Relaxed structures: In0.125Ga0.875N/In0.375Ga0.625N on In0.1875Al0.375Ga0.4375N(0001)

Each layer is strained to the substrate's lattice, and an alloy is one quasirandom cell.

Bulk In0.125Ga0.875N, strained in its (0001) plane (In0.125Ga0.875N), relaxed in r2SCAN+rVV10:
{"group": "Cm", "cell": {"a": 11.151, "b": 6.438, "c": 10.516, "beta": 90.0}, "sites": [["Ga", "2a", 0.1651, 0.5, 0.1285], ["Ga", "2a", 0.1654, 0, 0.6277], ["Ga", "2a", 0.1675, 0, 0.1249], ["Ga", "2a", 0.3329, 0, 0.3761], ["Ga", "2a", 0.3343, 0, 0.8759], ["Ga", "2a", 0.3355, 0.5, 0.3713], ["Ga", "4b", 0.082, 0.2491, 0.8797], ["Ga", "4b", 0.0834, 0.2466, 0.3712], ["Ga", "4b", 0.4172, 0.2465, 0.1282], ["Ga", "4b", 0.4179, 0.2491, 0.6221], ["In", "2a", 0.1636, 0.5, 0.6201], ["In", "2a", 0.3345, 0.5, 0.877], ["N", "2a", 0.1567, 0.5, 0.9428], ["N", "2a", 0.1665, 0, 0.4391], ["N", "2a", 0.1668, 0.5, 0.4188], ["N", "2a", 0.1677, 0, 0.9384], ["N", "2a", 0.3323, 0, 0.1904], ["N", "2a", 0.3336, 0, 0.6867], ["N", "2a", 0.3343, 0.5, 0.1843], ["N", "2a", 0.3426, 0.5, 0.6764], ["N", "4b", 0.0777, 0.2356, 0.694], ["N", "4b", 0.0836, 0.2471, 0.1863], ["N", "4b", 0.4178, 0.2492, 0.4349], ["N", "4b", 0.4208, 0.2335, 0.9444]]}

Bulk In0.375Ga0.625N, strained in its (0001) plane (10 Ga, 6 In and 16 N atoms), relaxed in r2SCAN+rVV10:
32
Lattice="6.438 0 0 -3.219 5.5755 0 0 0 10.983" pbc="T T T"
N -0.022 3.825 0.614
N 1.714 0.887 0.742
N 4.715 0.896 0.801
N 3.216 3.698 0.875
Ga -1.602 4.662 1.419
Ga 1.584 4.652 1.414
Ga 3.204 1.841 1.518
In 0.008 1.877 1.454
N -1.69 4.711 3.364
N 1.692 4.699 3.377
N 3.208 1.845 3.482
N 0.012 1.752 3.55
Ga 4.83 0.922 4.134
Ga 3.232 3.729 4.071
Ga 1.607 0.906 4.173
In -0.009 3.741 4.174
N 3.322 3.677 6.028
N 4.84 1.011 6.081
N 1.606 0.909 6.153
N -0.076 3.669 6.257
Ga 3.234 1.867 6.731
Ga -0.009 1.853 6.832
Ga -1.614 4.625 6.838
In 1.652 4.641 6.898
N 3.222 1.883 8.646
N -0.011 1.958 8.797
N -1.546 4.583 8.783
N 1.535 4.588 8.991
In 1.631 0.933 9.587
Ga -0.028 3.72 9.579
In 4.797 0.965 9.663
In 3.247 3.68 9.717

A superlattice of the two layers (36 Ga, 12 In and 48 N atoms), relaxed in r2SCAN:
96
Lattice="6.438 0 0 -3.219 5.5755 0 0 0 32.2487" pbc="T T T"
N 4.705 0.853 0.548
N 1.713 0.854 0.556
N 3.21 3.706 0.585
N -0.009 3.813 0.798
In -0.012 1.787 1.31
Ga 3.211 1.842 1.278
Ga -1.647 4.656 1.311
Ga 1.63 4.657 1.31
N 3.214 1.856 3.284
N -1.725 4.714 3.252
N 1.714 4.714 3.251
N -0.006 1.748 3.418
Ga 1.61 0.921 3.999
Ga 4.817 0.921 4
Ga 3.213 3.723 3.952
In -0.006 3.751 3.988
N 3.217 3.713 5.926
N 1.615 0.918 5.963
N 4.819 0.918 5.964
N -0.002 3.716 6.112
Ga -0.002 1.838 6.633
Ga 3.217 1.86 6.595
Ga -1.629 4.644 6.634
Ga 1.625 4.644 6.634
N 3.219 1.867 8.544
N 0 1.849 8.597
N -1.625 4.644 8.577
N 1.626 4.644 8.576
Ga 1.629 0.924 9.199
Ga 4.81 0.924 9.198
Ga 0.001 3.732 9.194
Ga 3.22 3.71 9.226
N 1.711 0.885 11.131
N 4.733 0.885 11.13
N 0.003 3.826 11.145
N 3.222 3.71 11.181
Ga 3.223 1.855 11.837
Ga -1.613 4.659 11.812
Ga 1.62 4.66 11.812
In 0.002 1.851 11.869
N 3.226 1.869 13.816
N -1.701 4.702 13.761
N 1.713 4.704 13.761
N 0.005 1.765 13.988
Ga 1.644 0.913 14.503
Ga 4.807 0.912 14.511
Ga 3.225 3.728 14.482
In 0.007 3.777 14.569
N 1.736 0.862 16.44
N 4.724 0.862 16.453
N 3.227 3.71 16.486
N 0.012 3.822 16.684
In 0.015 1.796 17.196
Ga 3.226 1.846 17.18
Ga -1.627 4.667 17.199
Ga 1.647 4.664 17.214
N -1.706 4.729 19.136
N 3.225 1.858 19.184
N 1.732 4.722 19.163
N 0.022 1.751 19.3
Ga 3.245 3.726 19.842
Ga 1.622 0.923 19.916
Ga 4.84 0.943 19.89
In 0.002 3.752 19.871
N 4.84 1.025 21.84
N 3.325 3.678 21.798
N 1.615 0.921 21.903
N -0.075 3.677 21.974
Ga 3.236 1.872 22.494
Ga -0.004 1.868 22.569
Ga -1.605 4.633 22.576
In 1.645 4.648 22.634
N 3.219 1.882 24.412
N -0.008 1.967 24.543
N -1.539 4.592 24.53
N 1.53 4.595 24.736
In 1.625 0.937 25.345
Ga -0.028 3.723 25.328
In 4.803 0.97 25.407
In 3.247 3.691 25.447
N -0.033 3.821 27.355
N 1.696 0.889 27.495
N 4.712 0.898 27.536
N 3.207 3.703 27.591
Ga 1.576 4.649 28.131
In -0.008 1.881 28.216
Ga 3.198 1.851 28.233
Ga -1.616 4.655 28.153
N -1.709 4.694 30.108
N 1.679 4.689 30.096
N 3.202 1.861 30.196
N -0.011 1.759 30.336
Ga 3.203 3.728 30.826
Ga 1.622 0.903 30.865
Ga 4.789 0.9 30.852
In -0.013 3.765 30.938

A superlattice of the two layers (37 Ga, 11 In and 48 N atoms), relaxed in r2SCAN:
96
Lattice="6.438 0 0 -3.219 5.5755 0 0 0 32.2487" pbc="T T T"
N -0.022 1.717 0.552
N 3.207 1.853 0.596
N -1.741 4.692 0.565
N 1.686 4.688 0.757
Ga 1.587 0.916 1.267
Ga 4.818 0.933 1.319
In -0.052 3.68 1.313
Ga 3.216 3.702 1.323
N 1.601 0.927 3.256
N 4.828 0.941 3.288
N 3.227 3.709 3.282
N -0.009 3.709 3.439
Ga 3.211 1.857 3.924
Ga 1.623 4.651 3.941
Ga 0 1.842 3.981
Ga -1.628 4.654 3.961
N 0.002 1.851 5.942
N 3.216 1.865 5.877
N 1.624 4.648 5.896
N -1.624 4.65 5.907
Ga 1.631 0.924 6.543
Ga 4.807 0.922 6.534
Ga 0.002 3.74 6.53
Ga 3.217 3.713 6.556
N 1.715 0.884 8.473
N 4.73 0.883 8.467
N 3.223 3.711 8.523
N 0.005 3.831 8.484
In 0.003 1.851 9.194
Ga 3.224 1.852 9.187
Ga -1.61 4.661 9.161
Ga 1.619 4.662 9.161
N -1.691 4.705 11.117
N 1.709 4.708 11.117
N 3.229 1.86 11.175
N 0.008 1.762 11.304
Ga 3.227 3.728 11.821
Ga 1.63 0.92 11.863
Ga 4.827 0.92 11.872
In 0.01 3.756 11.923
N 1.638 0.923 13.825
N 4.824 0.921 13.838
N 3.23 3.711 13.808
N 0.013 3.72 14.05
Ga 0.016 1.813 14.499
Ga 3.227 1.857 14.504
Ga -1.633 4.666 14.519
Ga 1.658 4.661 14.533
N 0.021 1.73 16.433
N -1.703 4.714 16.446
N 3.225 1.854 16.486
N 1.731 4.706 16.472
Ga 4.854 0.94 17.14
In 0.004 3.707 17.126
Ga 3.247 3.718 17.144
Ga 1.609 0.923 17.17
N 4.853 1.033 19.097
N 3.325 3.677 19.091
N 1.609 0.927 19.166
N -0.072 3.67 19.236
Ga 3.241 1.869 19.768
Ga -1.601 4.634 19.843
Ga -0.001 1.87 19.856
In 1.641 4.655 19.901
N 3.23 1.877 21.69
N -0.005 1.965 21.83
N -1.534 4.589 21.803
N 1.539 4.593 22.008
In 1.633 0.933 22.621
Ga -0.021 3.727 22.605
In 4.808 0.964 22.698
In 3.253 3.687 22.734
N -0.022 3.828 24.638
N 1.708 0.887 24.769
N 4.718 0.895 24.828
N 3.214 3.703 24.89
Ga -1.603 4.661 25.443
Ga 1.581 4.651 25.439
Ga 3.202 1.844 25.526
In 0.006 1.883 25.483
N -1.695 4.705 27.403
N 1.677 4.691 27.421
N 3.2 1.846 27.493
N 0.002 1.754 27.59
Ga 3.224 3.718 28.098
Ga 1.609 0.909 28.187
Ga 4.81 0.925 28.151
In -0.022 3.737 28.239
N 4.807 1.022 30.104
N 3.312 3.652 30.068
N 1.614 0.914 30.174
N -0.096 3.66 30.35
Ga -0.018 1.81 30.847
Ga 3.221 1.859 30.829
Ga -1.653 4.645 30.868
In 1.658 4.657 30.903
